Relaxed point defects in KUVO6 (P21/c)

Each is one defect in a periodic cell, named by the atoms that it adds and removes. Nearby atoms may have rearranged, and its site needn't be the most stable one. Unless it was free, the lattice is the bulk crystal's, which may come from another functional.

N in place of one O atom (K8NO47U8V8, charge +3), loosely relaxed in r2SCAN:
72
Lattice="6.7038 -8.347 0.1402 -6.7038 -8.347 -0.1402 -4.2397 0 -10.3285" pbc="T T T"
O -7.959 -9.611 -10.311
O -1.139 -9.638 -10.216
O -5.298 -13.555 -9.813
V -6.94 -5.38 -9.825
O -5.331 -5.261 -9.799
V -0.196 -5.39 -9.735
O -0.874 -11.999 -9.184
O -0.868 -3.66 -9.171
O -3.097 -7.748 -8.967
O -3.135 -15.985 -8.85
K -4.944 -2.414 -8.876
K -4.85 -10.713 -8.757
U -8.14 -8.141 -8.628
U -1.425 -8.178 -8.418
O -7.5 -5.946 -8.165
O -0.75 -5.942 -8.072
O -6.511 -8.635 -8.023
O 0.256 -8.588 -7.884
O -3.251 -4.515 -7.628
O -3.242 -12.745 -7.495
O -2.427 -1.772 -7.504
O -2.243 -10.086 -7.382
U -1.558 -12.268 -7.017
U -1.588 -4.109 -7.039
K -4.808 -6.604 -6.924
K 1.699 -6.366 -6.693
O 0.138 -11.855 -6.547
O 0.054 -3.617 -6.462
O -2.136 -7.835 -6.25
V -3.068 -1.472 -5.918
O 2.052 -9.517 -5.769
O -4.411 -9.409 -5.755
N -8.766 -8.101 -5.824
V -2.8 -9.544 -5.715
O -1.667 -13.736 -5.187
O -1.851 -5.486 -5.223
O -2.63 -2.97 -5.179
O -2.399 -11.214 -5.108
O 0.156 -7.289 -4.569
O -6.273 -7.082 -4.618
V -1.454 -7.144 -4.609
V -1.166 -15.21 -4.453
O -2.041 -0.415 -4.513
O -2.124 -8.863 -4.076
O -4.315 -13.062 -3.844
O -4.396 -4.834 -3.777
K -5.937 -10.339 -3.611
K 0.574 -10.082 -3.426
U -2.66 -12.59 -3.288
U -2.697 -4.412 -3.323
O -1.844 -14.956 -2.864
O -2.008 -6.607 -2.945
O -1.011 -3.934 -2.856
O -0.98 -12.206 -2.735
O -4.507 -8.106 -2.434
O 2.288 -8.06 -2.303
O -3.475 -10.752 -2.247
O 3.272 -10.74 -2.155
U -2.821 -8.507 -1.905
U 3.913 -8.549 -1.672
K 0.603 -5.972 -1.593
K 0.695 -14.269 -1.481
O -1.146 -8.934 -1.363
O -1.096 -0.706 -1.43
O -3.354 -13.033 -1.153
O -3.379 -4.691 -1.142
V -4.03 -11.299 -0.583
O 1.085 -11.425 -0.547
V 2.693 -11.31 -0.508
O 1.073 -3.144 -0.512
O -3.111 -7.053 -0.099
O 3.721 -7.078 -0.003

N in place of one O atom (K8NO47U8V8, atomic moments summing to 0.7 μB), loosely relaxed in r2SCAN:
72
Lattice="6.7038 -8.347 0.1402 -6.7038 -8.347 -0.1402 -4.2397 0 -10.3285" pbc="T T T"
O -7.893 -9.642 -10.364
O -1.184 -9.639 -10.196
V -6.916 -5.396 -9.859
O -5.324 -13.59 -9.797
O -5.302 -5.247 -9.836
V -0.235 -5.394 -9.706
O -0.862 -12.002 -9.18
O -0.89 -3.655 -9.181
O -9.837 -7.716 -9.051
O -3.139 -7.752 -8.931
K -4.859 -10.747 -8.714
K -4.871 -2.377 -8.744
U -8.132 -8.176 -8.605
U -1.444 -8.168 -8.422
O -7.46 -5.917 -8.196
O -6.452 -8.613 -8.047
O -0.801 -5.917 -8.046
O 0.25 -8.58 -7.891
O -3.249 -12.775 -7.526
O -3.288 -4.405 -7.525
O -2.221 -10.104 -7.374
O -2.239 -1.747 -7.375
U -1.559 -12.35 -6.997
U -1.597 -3.985 -6.997
K -4.857 -6.569 -6.863
K 1.761 -6.47 -6.715
O 0.129 -11.916 -6.484
O 0.107 -3.583 -6.495
N -8.696 -7.82 -6.39
O -2.145 -7.837 -6.246
O -4.403 -9.435 -5.757
V -2.788 -9.58 -5.715
V -2.776 -1.202 -5.705
O 2.328 -9.28 -5.603
O -1.823 -13.82 -5.191
O -1.845 -5.468 -5.226
O -2.406 -11.234 -5.111
O -2.413 -2.875 -5.104
O -6.491 -7.287 -4.696
O 0.147 -7.27 -4.577
V -1.467 -7.121 -4.62
V -1.402 -15.46 -4.548
O -2.114 -8.864 -4.09
O -2.066 -0.513 -4.062
O -4.353 -13.133 -3.838
O -4.368 -4.759 -3.836
K -6.085 -10.142 -3.615
K 0.612 -10.116 -3.479
U -2.664 -12.701 -3.321
U -2.671 -4.344 -3.332
O -2.028 -6.599 -2.961
O -2.006 -14.935 -2.892
O -0.976 -12.267 -2.792
O -0.979 -3.932 -2.806
O -4.506 -8.101 -2.433
O -3.471 -10.777 -2.289
O 2.221 -8.098 -2.297
O 3.242 -10.766 -2.137
U -2.814 -8.529 -1.913
U 3.904 -8.524 -1.747
K 0.637 -14.28 -1.565
K 0.621 -5.962 -1.632
O -1.12 -8.957 -1.409
O 5.589 -8.961 -1.224
O -3.37 -4.683 -1.152
O -3.379 -13.038 -1.147
V -4.03 -11.301 -0.626
O 1.072 -11.449 -0.506
V 2.686 -11.294 -0.475
O 1.06 -3.102 -0.522
O -3.058 -7.047 -0.145
O 3.633 -7.051 0.024

N in place of one O atom (K8NO47U8V8, charge +2, atomic moments summing to 0.7 μB), loosely relaxed in r2SCAN:
72
Lattice="6.7038 -8.347 0.1402 -6.7038 -8.347 -0.1402 -4.2397 0 -10.3285" pbc="T T T"
O -7.978 -9.616 -10.316
O -1.129 -9.64 -10.226
O -5.298 -13.551 -9.815
V -6.94 -5.389 -9.834
O -5.33 -5.272 -9.815
V -0.197 -5.398 -9.736
O -0.867 -12.003 -9.19
O -0.877 -3.664 -9.174
O -3.097 -7.743 -8.962
K -4.941 -2.424 -8.857
O -3.142 -15.967 -8.822
K -4.846 -10.743 -8.724
U -8.149 -8.145 -8.621
U -1.425 -8.183 -8.418
O -7.493 -5.946 -8.169
O -0.749 -5.941 -8.07
O -6.51 -8.652 -8.048
O 0.258 -8.602 -7.893
O -3.259 -4.524 -7.626
O -3.232 -12.767 -7.479
O -2.433 -1.767 -7.498
O -2.25 -10.09 -7.386
U -1.546 -12.274 -7.015
U -1.598 -4.102 -7.04
K -4.809 -6.627 -6.929
K 1.705 -6.398 -6.697
O 0.145 -11.832 -6.553
O 0.048 -3.609 -6.468
O -2.13 -7.839 -6.249
V -3.047 -1.458 -5.896
N -8.761 -8.08 -5.837
V -2.796 -9.558 -5.715
O 2.076 -9.488 -5.731
O -4.408 -9.413 -5.748
O -1.625 -13.724 -5.169
O -1.859 -5.487 -5.228
O -2.626 -2.976 -5.177
O -2.396 -11.21 -5.102
O 0.153 -7.28 -4.568
O -6.269 -7.095 -4.61
V -1.459 -7.139 -4.61
O -2.031 -0.42 -4.506
V -1.162 -15.212 -4.449
O -2.122 -8.857 -4.078
O -4.307 -13.075 -3.851
O -4.401 -4.828 -3.776
K -5.951 -10.319 -3.62
K 0.57 -10.072 -3.427
U -2.655 -12.599 -3.283
U -2.701 -4.406 -3.327
O -1.843 -14.943 -2.856
O -2.013 -6.603 -2.946
O -1.01 -3.932 -2.859
O -0.983 -12.188 -2.718
O -4.513 -8.102 -2.432
O -3.485 -10.754 -2.25
O 2.274 -8.051 -2.291
O 3.26 -10.743 -2.163
U -2.826 -8.51 -1.909
U 3.913 -8.542 -1.702
K 0.602 -5.963 -1.615
K 0.695 -14.26 -1.491
O -1.096 -0.709 -1.468
O -1.151 -8.94 -1.367
O -3.357 -13.032 -1.151
O -3.379 -4.688 -1.147
V -4.04 -11.295 -0.585
O 1.084 -11.42 -0.532
V 2.695 -11.301 -0.506
O 1.062 -3.152 -0.513
O -3.126 -7.052 -0.102
O 3.726 -7.075 -0.007
